Relaxed structures from a DFT study of interstitial F at the Σ5 (310)[001] symmetric tilt grain boundary in CsCl-type RhAl

They can include metastable forms and reference structures, such as a clean host or a free molecule. Learned potentials proposed many of the starting structures, and made any amorphous part.

A periodic cell (Al78FRh78), relaxed in r2SCAN with the first 24 atoms held:
157
Lattice="8.9356 0 0 0 9.419 0 0 0 25.4271" pbc="T T T"
Rh 0 4.357 0
Rh 2.979 4.357 0
Rh 5.957 4.357 0
Al 1.489 8.92 0
Al 4.468 8.92 0
Al 7.446 8.92 0
Rh 0 1.324 1.293
Rh 2.979 1.324 1.293
Rh 5.957 1.324 1.293
Al 1.489 6.071 1.302
Al 4.468 6.071 1.302
Al 7.446 6.071 1.302
Al 1.489 3.238 1.938
Al 4.468 3.238 1.938
Al 7.446 3.238 1.938
Al 1.489 3.238 23.49
Al 4.468 3.238 23.49
Al 7.446 3.238 23.49
Rh 0 1.324 24.134
Rh 2.979 1.324 24.134
Rh 5.957 1.324 24.134
Al 1.489 6.071 24.125
Al 4.468 6.071 24.125
Al 7.446 6.071 24.125
Rh 0 7.962 2.07
Rh 2.978 7.961 2.071
Rh 5.957 7.962 2.071
Al 7.446 0.446 3.05
Al 1.49 0.447 3.05
Al 4.467 0.447 3.05
Rh -0.001 5.105 3.052
Rh 2.978 5.105 3.053
Rh 5.957 5.105 3.053
Rh 2.978 2.356 4.013
Rh 5.957 2.355 4.013
Rh 8.935 2.355 4.013
Al 1.489 7.062 3.96
Al 4.467 7.062 3.96
Al 7.446 7.061 3.96
Al 1.487 4.207 4.94
Al 4.469 4.207 4.94
Al 7.446 4.207 4.941
Rh -0.001 8.935 4.936
Rh 2.978 8.937 4.941
Rh 5.957 8.936 4.937
Rh 2.978 6.116 5.847
Rh 5.957 6.117 5.848
Rh 8.935 6.117 5.847
Al 1.487 1.421 5.859
Al 4.468 1.421 5.859
Al 7.446 1.42 5.861
Rh 2.978 3.312 6.836
Rh 5.957 3.31 6.841
Rh 8.934 3.31 6.841
Al 1.487 8 6.824
Al 4.469 8 6.824
Al 7.446 8.001 6.826
Rh 2.978 0.483 7.73
Rh 5.959 0.477 7.72
Rh 8.932 0.476 7.719
Al 1.489 5.218 7.751
Al 4.467 5.218 7.751
Al 7.445 5.219 7.753
Al 1.503 2.363 8.713
Al 4.452 2.363 8.713
Al 7.446 2.36 8.73
Rh 2.978 7.065 8.678
Rh 5.956 7.07 8.683
Rh 8.935 7.07 8.683
Rh 0.006 4.324 9.638
Rh 2.978 4.317 9.644
Rh 5.949 4.324 9.638
Al 1.506 8.972 9.626
Al 4.449 8.972 9.626
Al 7.445 8.989 9.648
Rh 0.066 1.448 10.519
Rh 5.888 1.448 10.52
Rh 2.977 1.456 10.616
Al 1.498 6.172 10.769
Al 4.457 6.173 10.77
Al 7.445 6.204 10.769
Al 1.488 3.344 11.408
Al 4.465 3.344 11.408
Al 7.446 3.439 11.358
Rh 0.02 8.106 11.402
Rh 2.977 8.093 11.414
Rh 5.934 8.107 11.402
Al 7.447 0.23 12.739
Al 1.509 0.508 12.716
Al 4.449 0.508 12.717
F 7.446 2.15 12.697
Rh 0.009 5.109 12.718
Rh 2.978 5.051 12.719
Rh 5.948 5.109 12.718
Al 1.49 3.331 14.02
Al 4.47 3.332 14.02
Rh 0.026 8.084 14.027
Rh 2.981 8.079 14.013
Rh 5.935 8.084 14.027
Al 7.448 3.417 14.067
Al 1.502 6.159 14.668
Al 4.457 6.159 14.668
Al 7.447 6.188 14.667
Rh 2.981 1.443 14.815
Rh 0.065 1.431 14.903
Rh 5.896 1.431 14.903
Rh 0.008 4.307 15.791
Rh 2.98 4.301 15.786
Rh 5.952 4.307 15.791
Al 1.509 8.957 15.801
Al 4.452 8.957 15.801
Al 7.448 8.971 15.781
Al 7.447 2.346 16.698
Al 1.504 2.351 16.715
Al 4.456 2.35 16.715
Rh 0.002 7.057 16.748
Rh 5.959 7.057 16.748
Rh 2.98 7.053 16.752
Rh 2.98 0.472 17.697
Rh 5.961 0.466 17.708
Rh 8.934 0.466 17.708
Al 1.49 5.206 17.678
Al 4.469 5.206 17.678
Al 7.447 5.207 17.676
Rh 0 3.299 18.587
Rh 2.98 3.302 18.592
Rh 5.959 3.299 18.587
Al 1.489 7.99 18.605
Al 4.471 7.99 18.605
Al 7.447 7.991 18.603
Al 1.489 1.413 19.569
Al 4.469 1.413 19.569
Al 7.447 1.412 19.567
Rh 0 6.108 19.581
Rh 2.979 6.107 19.582
Rh 5.958 6.108 19.582
Al 1.488 4.2 20.489
Al 4.471 4.2 20.489
Al 7.447 4.2 20.488
Rh 0.001 8.928 20.491
Rh 2.979 8.93 20.486
Rh 5.958 8.928 20.491
Rh -0.001 2.349 21.414
Rh 5.957 2.349 21.414
Rh 2.978 2.35 21.414
Al 1.49 7.056 21.467
Al 4.468 7.056 21.467
Al 7.447 7.055 21.468
Al 1.49 0.444 22.378
Al 4.467 0.444 22.377
Al 7.446 0.444 22.378
Rh 0 5.102 22.376
Rh 2.979 5.102 22.375
Rh 5.957 5.102 22.376
Rh 0 7.96 23.357
Rh 2.978 7.96 23.355
Rh 5.957 7.96 23.357

A periodic cell (Al78FRh78), relaxed in r2SCAN with the first 24 atoms held:
157
Lattice="8.9356 0 0 0 9.419 0 0 0 25.4271" pbc="T T T"
Rh 0 4.357 0
Rh 2.979 4.357 0
Rh 5.957 4.357 0
Al 1.489 8.92 0
Al 4.468 8.92 0
Al 7.446 8.92 0
Rh 0 1.324 1.293
Rh 2.979 1.324 1.293
Rh 5.957 1.324 1.293
Al 1.489 6.071 1.302
Al 4.468 6.071 1.302
Al 7.446 6.071 1.302
Al 1.489 3.238 1.938
Al 4.468 3.238 1.938
Al 7.446 3.238 1.938
Al 1.489 3.238 23.49
Al 4.468 3.238 23.49
Al 7.446 3.238 23.49
Rh 0 1.324 24.134
Rh 2.979 1.324 24.134
Rh 5.957 1.324 24.134
Al 1.489 6.071 24.125
Al 4.468 6.071 24.125
Al 7.446 6.071 24.125
Rh 2.978 7.961 2.07
Rh 5.956 7.961 2.071
Rh 8.935 7.962 2.07
Al 1.49 0.445 3.049
Al 4.467 0.445 3.049
Al 7.445 0.445 3.049
Rh -0.001 5.102 3.047
Rh 2.978 5.103 3.049
Rh 5.956 5.104 3.049
Rh -0.001 2.352 4.009
Rh 2.978 2.35 4.01
Rh 5.956 2.351 4.01
Al 1.489 7.06 3.958
Al 4.467 7.059 3.959
Al 7.445 7.06 3.958
Al 1.49 4.203 4.933
Al 4.467 4.203 4.932
Al 7.445 4.203 4.933
Rh -0.001 8.934 4.936
Rh 2.979 8.933 4.942
Rh 5.955 8.934 4.942
Rh -0.001 6.111 5.836
Rh 2.977 6.111 5.841
Rh 5.957 6.111 5.841
Al 1.489 1.414 5.858
Al 4.467 1.413 5.86
Al 7.445 1.414 5.859
Rh 2.981 3.301 6.83
Rh 5.953 3.301 6.83
Rh 8.935 3.307 6.827
Al 1.487 7.995 6.821
Al 4.467 7.994 6.824
Al 7.447 7.995 6.821
Rh -0.001 0.468 7.714
Rh 2.981 0.475 7.74
Rh 5.953 0.475 7.74
Al 1.486 5.212 7.743
Al 4.467 5.212 7.737
Al 7.447 5.212 7.743
Al 4.466 2.346 8.729
Al 1.506 2.367 8.692
Al 7.427 2.368 8.693
Rh 2.978 7.058 8.671
Rh 5.955 7.058 8.672
Rh 8.934 7.059 8.663
Rh 2.987 4.306 9.623
Rh 5.947 4.305 9.623
Rh 8.934 4.328 9.636
Al 1.49 8.954 9.646
Al 4.466 8.966 9.638
Al 7.442 8.954 9.646
Rh 8.933 1.485 10.413
Rh 2.969 1.448 10.63
Rh 5.962 1.447 10.631
Al 4.467 6.142 10.748
Al 1.486 6.157 10.759
Al 7.447 6.157 10.759
Al 4.466 3.338 11.406
Al 1.527 3.367 11.38
Al 7.406 3.366 11.38
Rh 8.934 8.041 11.394
Rh 2.995 8.052 11.397
Rh 5.937 8.052 11.398
Al 1.638 0.322 12.717
Al 7.3 0.323 12.715
Al 4.468 0.485 12.715
F 0.002 1.3 12.712
Rh 0 4.957 12.716
Rh 2.991 5.076 12.718
Rh 5.944 5.076 12.718
Al 4.47 3.337 14.024
Al 1.529 3.365 14.05
Al 7.411 3.365 14.05
Rh 0.003 8.039 14.032
Rh 3.001 8.049 14.029
Rh 5.942 8.05 14.03
Al 4.47 6.141 14.684
Al 1.489 6.156 14.672
Al 7.45 6.156 14.672
Rh 2.974 1.445 14.798
Rh 5.968 1.445 14.799
Rh 0.003 1.483 15.015
Rh 0.002 4.326 15.794
Rh 2.99 4.303 15.806
Rh 5.95 4.303 15.806
Al 1.495 8.951 15.781
Al 4.47 8.963 15.79
Al 7.447 8.952 15.782
Al 4.47 2.345 16.701
Al 1.509 2.366 16.736
Al 7.431 2.366 16.737
Rh 0.003 7.059 16.766
Rh 2.981 7.057 16.757
Rh 5.959 7.057 16.758
Rh 0.002 0.467 17.714
Rh 2.983 0.474 17.688
Rh 5.956 0.474 17.688
Al 1.489 5.211 17.686
Al 4.47 5.211 17.691
Al 7.45 5.211 17.686
Rh 0.002 3.306 18.601
Rh 2.983 3.301 18.599
Rh 5.956 3.301 18.598
Al 1.489 7.995 18.607
Al 4.469 7.993 18.605
Al 7.45 7.995 18.607
Al 1.491 1.413 19.57
Al 4.469 1.413 19.568
Al 7.447 1.413 19.569
Rh 0.001 6.11 19.592
Rh 2.979 6.11 19.587
Rh 5.958 6.11 19.587
Al 1.491 4.202 20.495
Al 4.469 4.202 20.496
Al 7.446 4.202 20.495
Rh 0.001 8.933 20.492
Rh 2.98 8.932 20.485
Rh 5.957 8.932 20.485
Rh 5.957 2.35 21.417
Rh 0 2.351 21.418
Rh 2.979 2.35 21.417
Al 1.49 7.059 21.47
Al 4.468 7.058 21.469
Al 7.447 7.059 21.47
Al 1.491 0.445 22.378
Al 4.468 0.445 22.378
Al 7.446 0.445 22.378
Rh 0 5.103 22.38
Rh 2.979 5.103 22.379
Rh 5.957 5.103 22.379
Rh 0 7.962 23.358
Rh 2.979 7.961 23.356
Rh 5.957 7.961 23.356

A periodic cell (Al78FRh78), relaxed in r2SCAN with the first 24 atoms held:
157
Lattice="8.9356 0 0 0 9.419 0 0 0 25.4271" pbc="T T T"
Rh 0 4.357 0
Rh 2.979 4.357 0
Rh 5.957 4.357 0
Al 1.489 8.92 0
Al 4.468 8.92 0
Al 7.446 8.92 0
Rh 0 1.324 1.293
Rh 2.979 1.324 1.293
Rh 5.957 1.324 1.293
Al 1.489 6.071 1.302
Al 4.468 6.071 1.302
Al 7.446 6.071 1.302
Al 1.489 3.238 1.938
Al 4.468 3.238 1.938
Al 7.446 3.238 1.938
Al 1.489 3.238 23.49
Al 4.468 3.238 23.49
Al 7.446 3.238 23.49
Rh 0 1.324 24.134
Rh 2.979 1.324 24.134
Rh 5.957 1.324 24.134
Al 1.489 6.071 24.125
Al 4.468 6.071 24.125
Al 7.446 6.071 24.125
Rh 0 7.957 2.072
Rh 2.979 7.956 2.072
Rh 5.957 7.957 2.072
Al 1.489 0.437 3.048
Al 4.468 0.437 3.048
Al 7.447 0.437 3.048
Rh 0 5.095 3.052
Rh 2.978 5.095 3.051
Rh 5.957 5.094 3.052
Rh 0 2.338 4.015
Rh 2.978 2.338 4.014
Rh 5.957 2.338 4.014
Al 1.489 7.046 3.961
Al 4.468 7.046 3.961
Al 7.446 7.046 3.961
Al 1.489 4.185 4.938
Al 4.467 4.185 4.938
Al 7.447 4.185 4.938
Rh 0 8.916 4.942
Rh 2.978 8.916 4.941
Rh 5.957 8.917 4.942
Rh 0 6.09 5.847
Rh 2.978 6.09 5.846
Rh 5.957 6.088 5.846
Al 1.489 1.394 5.861
Al 4.466 1.394 5.861
Al 7.447 1.394 5.861
Rh -0.001 3.276 6.837
Rh 2.978 3.277 6.837
Rh 5.957 3.276 6.837
Al 1.489 7.972 6.822
Al 4.47 7.971 6.818
Al 7.443 7.971 6.818
Rh 2.979 0.446 7.737
Rh 5.957 0.447 7.739
Rh 8.934 0.446 7.737
Al 1.489 5.177 7.749
Al 4.465 5.178 7.748
Al 7.448 5.178 7.748
Al 1.488 2.318 8.718
Al 4.467 2.319 8.717
Al 7.445 2.319 8.717
Rh 2.982 7.033 8.671
Rh 5.956 7.022 8.674
Rh 8.931 7.033 8.671
Rh 2.982 4.261 9.626
Rh 5.957 4.265 9.629
Rh 8.932 4.261 9.626
Al 1.488 8.933 9.642
Al 4.474 8.922 9.63
Al 7.438 8.922 9.63
Rh 2.984 1.404 10.598
Rh 5.955 1.395 10.609
Rh 8.928 1.404 10.598
Al 1.489 6.142 10.672
Al 4.464 6.131 10.757
Al 7.449 6.131 10.758
Al 1.489 3.251 11.376
Al 4.498 3.27 11.387
Al 7.413 3.269 11.387
Rh 5.956 8.048 11.412
Rh 3.002 8.075 11.393
Rh 8.909 8.076 11.393
Rh 3.06 4.826 12.585
Rh 8.854 4.822 12.584
Al 1.49 0.501 12.676
Al 4.485 0.494 12.704
Al 7.431 0.493 12.704
Rh 5.957 5.085 12.694
F 1.481 6.569 13.33
Al 1.491 3.338 14.006
Al 4.498 3.352 14.007
Al 7.419 3.352 14.008
Rh 5.959 8.11 14.016
Rh 3.035 8.245 14.028
Rh 8.884 8.248 14.028
Al 4.483 6.194 14.62
Al 7.433 6.194 14.622
Rh 2.989 1.504 14.821
Rh 5.959 1.478 14.8
Rh 8.928 1.505 14.821
Al 1.492 6.183 15.015
Rh 2.992 4.339 15.764
Rh 5.958 4.335 15.782
Rh 8.924 4.339 15.764
Al 1.492 9.033 15.797
Al 4.496 9.013 15.8
Al 7.421 9.014 15.8
Al 1.49 2.389 16.692
Al 4.474 2.383 16.698
Al 7.442 2.383 16.698
Rh 2.999 7.11 16.753
Rh 5.958 7.09 16.752
Rh 8.918 7.11 16.752
Rh 2.983 0.506 17.691
Rh 5.958 0.51 17.692
Rh 8.933 0.506 17.69
Al 1.49 5.226 17.694
Al 4.47 5.233 17.671
Al 7.446 5.232 17.671
Rh 0.001 3.325 18.579
Rh 2.98 3.326 18.579
Rh 5.958 3.326 18.585
Al 1.49 8.023 18.605
Al 4.48 8.024 18.616
Al 7.436 8.024 18.616
Al 1.49 1.436 19.564
Al 4.467 1.439 19.57
Al 7.448 1.439 19.57
Rh 2.981 6.132 19.576
Rh 5.957 6.129 19.58
Rh 8.934 6.132 19.576
Al 1.49 4.22 20.486
Al 4.467 4.219 20.487
Al 7.448 4.219 20.487
Rh 0.001 8.949 20.486
Rh 2.979 8.949 20.486
Rh 5.957 8.952 20.488
Rh 0.001 2.365 21.412
Rh 2.977 2.365 21.411
Rh 5.957 2.365 21.414
Al 1.489 7.068 21.466
Al 4.468 7.069 21.468
Al 7.446 7.069 21.468
Al 1.489 0.454 22.377
Al 4.467 0.455 22.377
Al 7.447 0.455 22.377
Rh 0 5.111 22.374
Rh 2.978 5.111 22.374
Rh 5.957 5.112 22.374
Rh -0.001 7.965 23.356
Rh 2.978 7.965 23.356
Rh 5.956 7.966 23.356

A periodic cell (Al78FRh78), relaxed in r2SCAN with the first 24 atoms held:
157
Lattice="8.9356 0 0 0 9.419 0 0 0 25.4271" pbc="T T T"
Rh 0 4.357 0
Rh 2.979 4.357 0
Rh 5.957 4.357 0
Al 1.489 8.92 0
Al 4.468 8.92 0
Al 7.446 8.92 0
Rh 0 1.324 1.293
Rh 2.979 1.324 1.293
Rh 5.957 1.324 1.293
Al 1.489 6.071 1.302
Al 4.468 6.071 1.302
Al 7.446 6.071 1.302
Al 1.489 3.238 1.938
Al 4.468 3.238 1.938
Al 7.446 3.238 1.938
Al 1.489 3.238 23.49
Al 4.468 3.238 23.49
Al 7.446 3.238 23.49
Rh 0 1.324 24.134
Rh 2.979 1.324 24.134
Rh 5.957 1.324 24.134
Al 1.489 6.071 24.125
Al 4.468 6.071 24.125
Al 7.446 6.071 24.125
Rh 0 7.968 2.068
Rh 2.98 7.968 2.07
Rh 5.957 7.969 2.07
Rh 0 5.117 3.049
Al 1.488 0.458 3.05
Al 4.468 0.459 3.051
Al 7.447 0.458 3.05
Rh 2.978 5.118 3.053
Rh 5.957 5.118 3.053
Rh -0.001 2.371 4.001
Rh 2.978 2.375 4.01
Rh 5.956 2.376 4.01
Al 1.489 7.08 3.959
Al 4.468 7.08 3.959
Al 7.446 7.08 3.959
Al 1.489 4.232 4.937
Al 4.467 4.233 4.942
Al 7.445 4.232 4.937
Rh -0.001 8.961 4.939
Rh 2.977 8.965 4.941
Rh 5.957 8.965 4.941
Rh -0.001 6.149 5.843
Rh 2.977 6.147 5.848
Rh 5.957 6.147 5.848
Al 1.488 1.454 5.856
Al 4.467 1.459 5.855
Al 7.446 1.454 5.856
Rh 2.978 3.345 6.842
Rh 5.956 3.345 6.841
Rh 8.935 3.338 6.807
Al 1.49 8.042 6.821
Al 4.467 8.043 6.81
Al 7.444 8.042 6.822
Rh 2.985 0.533 7.734
Rh 5.949 0.533 7.735
Rh 8.935 0.534 7.726
Al 1.481 5.261 7.748
Al 7.453 5.261 7.748
Al 4.467 5.249 7.753
Al 1.489 2.417 8.727
Al 4.467 2.401 8.74
Al 7.445 2.417 8.728
Rh 2.991 7.12 8.667
Rh 5.942 7.12 8.668
Rh 8.935 7.155 8.692
Rh -0.001 4.342 9.583
Rh 2.988 4.357 9.649
Rh 5.946 4.357 9.649
Al 1.521 9.068 9.6
Al 7.413 9.067 9.6
Al 4.467 9.029 9.652
Rh 2.982 1.516 10.639
Rh 5.95 1.516 10.639
Rh 8.934 1.587 10.597
Al 1.592 6.224 10.644
Al 7.342 6.224 10.645
Al 4.468 6.216 10.853
Al 1.48 3.408 11.421
Al 4.466 3.402 11.425
Al 7.454 3.408 11.421
Rh 2.954 8.151 11.402
Rh 5.978 8.151 11.403
Rh -0.001 8.476 11.4
F -0.001 6.395 11.665
Al 4.469 0.498 12.73
Al 1.524 0.533 12.76
Al 7.413 0.534 12.759
Rh 2.971 5.061 12.778
Rh 5.968 5.058 12.78
Rh 0.001 4.731 13.071
Al 4.471 3.301 14.033
Rh 2.975 8.03 14.003
Rh 5.969 8.03 14.004
Rh 0.004 8.066 14.032
Al 1.555 3.205 14.07
Al 7.386 3.204 14.071
Al 1.492 6.121 14.722
Al 4.471 6.131 14.691
Al 7.449 6.122 14.723
Rh 3.003 1.373 14.836
Rh 5.94 1.373 14.836
Rh 0.004 1.372 14.851
Rh 0.003 4.204 15.847
Rh 2.989 4.246 15.812
Rh 5.952 4.246 15.812
Al 1.497 8.903 15.792
Al 4.471 8.881 15.788
Al 7.446 8.904 15.793
Al 1.494 2.295 16.727
Al 4.47 2.305 16.722
Al 7.447 2.295 16.727
Rh 0.003 7.013 16.752
Rh 2.982 7.007 16.761
Rh 5.96 7.008 16.761
Rh 0.003 0.426 17.7
Rh 2.983 0.427 17.691
Rh 5.957 0.427 17.691
Al 1.486 5.158 17.686
Al 4.47 5.162 17.692
Al 7.455 5.157 17.686
Rh 0.002 3.258 18.608
Rh 2.981 3.26 18.599
Rh 5.959 3.26 18.599
Al 1.491 7.956 18.61
Al 4.47 7.954 18.614
Al 7.449 7.955 18.611
Al 1.491 1.38 19.573
Al 4.469 1.381 19.571
Al 7.448 1.38 19.573
Rh 0.001 6.079 19.585
Rh 2.979 6.076 19.587
Rh 5.96 6.076 19.587
Al 1.49 4.174 20.496
Al 4.469 4.174 20.496
Al 7.448 4.174 20.496
Rh 0.001 8.904 20.492
Rh 2.98 8.906 20.488
Rh 5.958 8.906 20.488
Rh 0.001 2.329 21.417
Rh 2.979 2.329 21.417
Rh 5.957 2.329 21.417
Al 1.49 7.038 21.469
Al 4.468 7.038 21.469
Al 7.447 7.038 21.469
Al 1.49 0.433 22.382
Al 4.468 0.432 22.381
Al 7.447 0.433 22.382
Rh 0 5.091 22.379
Rh 2.979 5.09 22.379
Rh 5.957 5.09 22.379
Rh -0.001 7.954 23.357
Rh 2.978 7.954 23.356
Rh 5.957 7.954 23.355

A periodic cell (Al78FRh78), relaxed in r2SCAN with the first 24 atoms held:
157
Lattice="8.9356 0 0 0 9.419 0 0 0 25.4271" pbc="T T T"
Rh 0 4.357 0
Rh 2.979 4.357 0
Rh 5.957 4.357 0
Al 1.489 8.92 0
Al 4.468 8.92 0
Al 7.446 8.92 0
Rh 0 1.324 1.293
Rh 2.979 1.324 1.293
Rh 5.957 1.324 1.293
Al 1.489 6.071 1.302
Al 4.468 6.071 1.302
Al 7.446 6.071 1.302
Al 1.489 3.238 1.938
Al 4.468 3.238 1.938
Al 7.446 3.238 1.938
Al 1.489 3.238 23.49
Al 4.468 3.238 23.49
Al 7.446 3.238 23.49
Rh 0 1.324 24.134
Rh 2.979 1.324 24.134
Rh 5.957 1.324 24.134
Al 1.489 6.071 24.125
Al 4.468 6.071 24.125
Al 7.446 6.071 24.125
Rh -0.001 7.965 2.052
Rh 2.982 7.969 2.072
Rh 5.954 7.969 2.073
Al 1.492 0.457 3.05
Al 4.467 0.461 3.056
Al 7.443 0.458 3.051
Rh -0.001 5.116 3.052
Rh 2.977 5.117 3.054
Rh 5.957 5.117 3.054
Rh -0.001 2.376 4.01
Rh 2.978 2.372 4.012
Rh 5.957 2.373 4.012
Al 1.491 7.079 3.954
Al 4.467 7.08 3.965
Al 7.444 7.079 3.955
Al 1.486 4.228 4.949
Al 4.467 4.23 4.94
Al 7.448 4.228 4.949
Rh 8.935 8.948 4.895
Rh 2.981 8.965 4.952
Rh 5.953 8.965 4.952
Rh 2.974 6.148 5.848
Rh 5.959 6.148 5.849
Rh 8.935 6.145 5.845
Al 1.488 1.453 5.859
Al 4.466 1.454 5.875
Al 7.446 1.454 5.86
Rh 2.978 3.344 6.833
Rh 5.955 3.344 6.833
Al 1.497 8.027 6.816
Al 4.466 8.046 6.841
Al 7.436 8.027 6.816
Rh 8.934 3.334 6.87
Rh 8.934 0.449 7.626
Al 4.466 5.266 7.72
Rh 2.962 0.537 7.763
Rh 5.97 0.537 7.763
Al 1.459 5.265 7.764
Al 7.473 5.265 7.764
Rh 2.981 7.111 8.689
Rh 5.95 7.111 8.69
Rh 8.934 7.178 8.677
Al 1.52 2.433 8.755
Al 4.465 2.402 8.75
Al 7.413 2.434 8.754
Rh 2.995 4.385 9.595
Rh 5.938 4.384 9.596
Al 1.523 9.017 9.641
Al 4.465 9.043 9.643
Al 7.407 9.015 9.64
F 8.933 1.832 9.714
Rh 8.934 4.531 9.734
Rh 2.993 1.525 10.645
Rh 5.937 1.524 10.644
Al 4.465 6.224 10.785
Al 1.464 6.299 10.837
Al 7.468 6.298 10.838
Al 4.465 3.438 11.406
Al 1.685 3.597 11.422
Al 7.248 3.594 11.424
Rh 2.995 8.155 11.425
Rh 5.935 8.154 11.426
Rh 8.932 8.269 11.393
Rh 0.001 2.101 12.179
Al 4.467 0.527 12.759
Rh 0 5.085 12.788
Rh 3.015 5.179 12.798
Rh 5.92 5.177 12.797
Al 1.612 0.357 12.861
Al 7.324 0.357 12.86
Al 1.476 3.24 13.965
Al 7.463 3.241 13.967
Al 4.469 3.303 14.007
Rh 0.003 7.988 14.012
Rh 3.006 8.012 14.045
Rh 5.934 8.012 14.046
Al 1.489 6.112 14.709
Al 7.45 6.112 14.709
Al 4.469 6.112 14.772
Rh 0.002 1.349 14.878
Rh 3.002 1.394 14.858
Rh 5.939 1.395 14.858
Rh 0.002 4.239 15.782
Rh 2.967 4.236 15.78
Rh 5.972 4.236 15.779
Al 1.496 8.893 15.785
Al 4.47 8.912 15.813
Al 7.444 8.893 15.785
Al 1.49 2.309 16.706
Al 4.469 2.316 16.724
Al 7.449 2.309 16.706
Rh 0.002 7.01 16.764
Rh 2.978 7.007 16.772
Rh 5.962 7.007 16.772
Rh 0.001 0.435 17.677
Rh 2.978 0.432 17.698
Rh 5.96 0.431 17.698
Al 1.488 5.157 17.675
Al 4.469 5.153 17.67
Al 7.45 5.157 17.675
Rh 0.001 3.264 18.592
Rh 2.978 3.265 18.592
Rh 5.961 3.264 18.592
Al 1.489 7.96 18.612
Al 4.469 7.957 18.615
Al 7.45 7.959 18.612
Al 1.489 1.384 19.566
Al 4.468 1.383 19.569
Al 7.448 1.384 19.566
Rh 0.001 6.077 19.584
Rh 2.979 6.076 19.585
Rh 5.958 6.076 19.585
Al 1.489 4.177 20.492
Al 4.469 4.176 20.49
Al 7.448 4.177 20.492
Rh 0.001 8.912 20.479
Rh 2.979 8.907 20.489
Rh 5.958 8.907 20.489
Rh 0 2.331 21.414
Rh 2.978 2.331 21.414
Rh 5.957 2.331 21.414
Al 1.49 7.038 21.465
Al 4.468 7.038 21.467
Al 7.447 7.038 21.465
Al 1.49 0.433 22.379
Al 4.468 0.433 22.381
Al 7.446 0.434 22.379
Rh 0 5.091 22.379
Rh 2.979 5.09 22.378
Rh 5.957 5.09 22.378
Rh 0 7.956 23.351
Rh 2.977 7.954 23.355
Rh 5.958 7.954 23.355
